Relaxed surfaces of CaAl2O4 (P21/m)

Miller indices refer to the conventional cell with roughly a = 4.9 Å, b = 5.6 Å, c = 5.7 Å, beta = 105.9°. A slab's termination, or an adsorbate's site, needn't be the most stable one. Unless it was free, the lattice is the bulk crystal's, which may come from another functional.

A (12-2) slab (24 Al, 12 Ca and 48 O atoms), relaxed in r2SCAN:
84
Lattice="8.008 0 0 2.1399 9.6432 0 0 0 25.5744" pbc="T T F"
Ca 2.613 1.736 7.628
O 6.202 0.518 7.748
O 3.339 5.488 7.716
O 8.335 1.822 7.947
O 6.711 4.147 7.941
O 1.802 7.789 7.889
O 3.941 9.149 7.895
O 4.569 2.89 7.963
Al 4.976 4.791 8.029
O 5.457 6.734 7.975
Al 3.655 7.281 7.955
Al 6.396 2.317 8.055
Al 10.056 9.596 8.091
Ca 7.406 8.08 8.15
Ca 1.746 5.859 9.333
Al 0.553 2.027 9.823
Al 7.038 4.38 9.823
O 7.45 6.285 9.83
O 3.719 7.325 9.848
O 0.207 0.134 9.876
O 2.381 1.472 9.882
O 6.651 2.446 9.899
O 0.854 3.841 9.895
O 5.203 4.916 9.873
Al 5.541 6.749 9.903
O 5.949 8.624 9.906
Al 4.157 9.211 9.864
Ca 4.35 2.846 10.324
Ca 6.69 0.631 11.453
O 7.245 4.55 11.719
Al 7.662 6.414 11.725
O 4.359 1.031 11.826
O 0.618 2.035 11.782
Al 1.028 3.96 11.799
O 1.443 5.846 11.822
O 5.736 6.869 11.785
Al 6.123 8.758 11.806
O 4.303 9.286 11.754
Al 2.417 1.467 11.883
O 2.808 3.337 11.888
O 7.946 8.232 11.874
Ca 3.36 7.215 12.19
Ca 5.76 5.05 13.385
Al 4.564 1.155 13.692
O 2.621 1.59 13.748
O 1.174 4.032 13.7
O 6.313 8.928 13.686
O 6.362 0.586 13.793
O 4.817 2.979 13.821
Al 2.998 3.507 13.768
O 3.385 5.396 13.789
Al 1.459 5.85 13.849
O 7.678 6.419 13.752
Al 8.093 8.305 13.776
O 1.875 7.715 13.855
Ca 8.299 1.991 14.122
Ca 4.771 9.419 15.25
O 0.329 0.176 15.675
O 4.6 1.15 15.692
O 6.774 2.487 15.698
Al 4.963 3.054 15.71
O 3.171 3.641 15.668
O 5.401 4.94 15.726
Al 3.579 5.516 15.671
O 1.67 5.979 15.744
O 3.918 7.349 15.701
O 8.267 8.423 15.679
Al 6.428 0.595 15.751
Al 2.083 7.885 15.751
Ca 7.374 6.405 16.241
Ca 1.714 4.185 17.424
Al 0.585 0.305 17.52
Al 7.073 2.668 17.484
Al 4.144 7.474 17.545
O 6.654 0.799 17.627
Al 5.466 4.984 17.619
O 3.664 5.53 17.6
O 2.41 8.118 17.633
O 4.551 9.375 17.612
O 5.18 3.115 17.679
O 7.318 4.476 17.685
O 0.778 2.104 17.826
Ca 4.367 0.886 17.946
O 5.782 6.776 17.858

A (12-1) slab (20 Al, 10 Ca and 40 O atoms), relaxed in r2SCAN:
70
Lattice="6.4073 0 0 -1.3192 10.0766 0 0 0 25.7582" pbc="T T F"
O 2.241 3.706 7.679
Ca 2.514 8.389 7.653
O 4.702 8.642 7.677
O 0.844 1.198 7.766
O 3.338 6.246 7.817
Al 2.407 1.997 8.277
Al 3.775 4.428 8.301
Al 4.946 6.976 8.349
Al -0.293 9.584 8.297
O 2.868 0.094 8.596
O 5.442 5.178 8.635
O 0.4 7.638 8.584
O 4.165 2.651 8.746
Ca 1.288 5.405 8.804
Ca 6.124 1.869 9.616
O 2.033 2.1 10.11
O 3.287 4.699 10.12
O 4.729 7.166 10.134
O -0.543 9.664 10.107
Al 2.509 0.332 10.542
Al 0.074 7.83 10.515
Al 3.662 2.88 10.583
Al 5.071 5.352 10.581
O 4.26 1.033 10.987
O 5.408 3.572 11.016
O 0.421 6.051 11.003
O 1.663 8.615 11.001
Ca 3.931 8.963 11.277
Ca 2.394 5.269 12.205
O 2.195 0.513 12.406
O 3.331 3.055 12.433
O 4.658 5.564 12.41
O -0.518 8.115 12.397
Al 3.918 1.218 12.844
Al 5.088 3.773 12.879
Al -0.149 6.328 12.914
Al 1.225 8.811 12.879
O 5.518 1.982 13.348
O 0.438 4.492 13.325
O 1.574 7.033 13.352
O 2.967 9.508 13.361
Ca 1.375 2.278 13.553
Ca 4.926 8.66 14.482
O 4.768 3.974 14.742
O 3.348 1.495 14.755
O -0.491 6.513 14.771
O 0.787 9.008 14.758
Al 5.105 2.195 15.177
Al 0.107 4.666 15.175
Al 1.26 7.214 15.216
Al 2.376 9.793 15.243
O 5.447 0.38 15.625
O 0.482 2.847 15.638
O 1.736 5.446 15.648
O 2.993 7.958 15.652
Ca 4.052 5.677 16.142
Ca 2.481 2.141 16.954
O -0.396 4.895 17.012
O 4.735 2.368 17.123
O 0.901 7.452 17.162
O 2.05 9.985 17.174
Al 5.23 0.57 17.409
Al -0.006 3.118 17.458
Al 1.362 5.55 17.481
Al 2.743 8.039 17.461
O 0.431 1.3 17.941
O 2.925 6.348 17.992
O 1.528 3.841 18.079
O 4.155 8.981 18.081
Ca -0.064 9.233 18.105
